Relaxed structures from a DFT study of a free-standing (10-11) film of 3 cation layers cut from hexagonal (P-3m1) La2O3; indexed on a 3.9 × 3.9 × 6.1 Å cell, bare

They can include metastable forms, forms that only their symmetry keeps from distorting, and reference structures, such as a clean host or a free molecule. Many lattices were held, and may come from another functional. Learned potentials proposed many of the starting structures, and made any amorphous part.

A film (6 La and 9 O atoms), relaxed in r2SCAN+rVV10:
15
Lattice="3.9274 0 0 1.9637 6.9654 0 0 0 21.9" pbc="T T F"
La 3.925 5.674 7.008
O 1.961 0.916 7.637
O 1.961 5.942 7.91
O 3.924 3.88 8.427
La 3.925 1.404 8.857
La 1.961 4.478 9.937
O 1.962 6.817 10.589
O 1.961 2.256 10.844
O 3.925 4.722 11.337
La 1.962 0.119 11.931
La 3.925 3.229 13.084
O 3.926 0.761 13.48
O 3.926 5.651 14.006
O 1.962 3.711 14.27
La 1.962 5.95 14.892

A film (6 La and 9 O atoms), relaxed in r2SCAN+rVV10:
15
Lattice="3.9274 0 0 1.9637 6.9654 0 0 0 22" pbc="T T F"
La 3.91 5.16 7.01
O 1.946 0.536 7.3
O 1.946 5.584 7.881
La 3.91 1.084 8.45
O 3.909 3.519 8.525
La 1.945 4.452 10.181
O 3.908 0.054 10.434
O 3.909 4.909 11.353
O 1.945 2.693 11.732
La 1.945 0.325 12.023
La 3.908 3.373 13.249
O 3.909 0.877 13.452
O 3.909 5.851 14.022
O 1.945 3.922 14.59
La 1.945 6.104 14.99

A film (6 La and 9 O atoms), relaxed in r2SCAN+rVV10:
15
Lattice="3.9274 0 0 1.9637 6.9654 0 0 0 21.9" pbc="T T F"
La 3.922 5.662 7.01
O 1.958 0.918 7.644
O 1.958 5.943 7.902
O 3.921 3.875 8.424
La 3.922 1.403 8.843
La 1.958 4.494 9.952
O 1.959 6.842 10.577
O 1.96 2.314 10.956
O 3.922 4.748 11.322
La 1.959 0.13 11.95
La 3.922 3.218 13.054
O 3.923 0.746 13.477
O 3.922 5.643 13.997
O 1.958 3.703 14.256
La 1.958 5.923 14.89
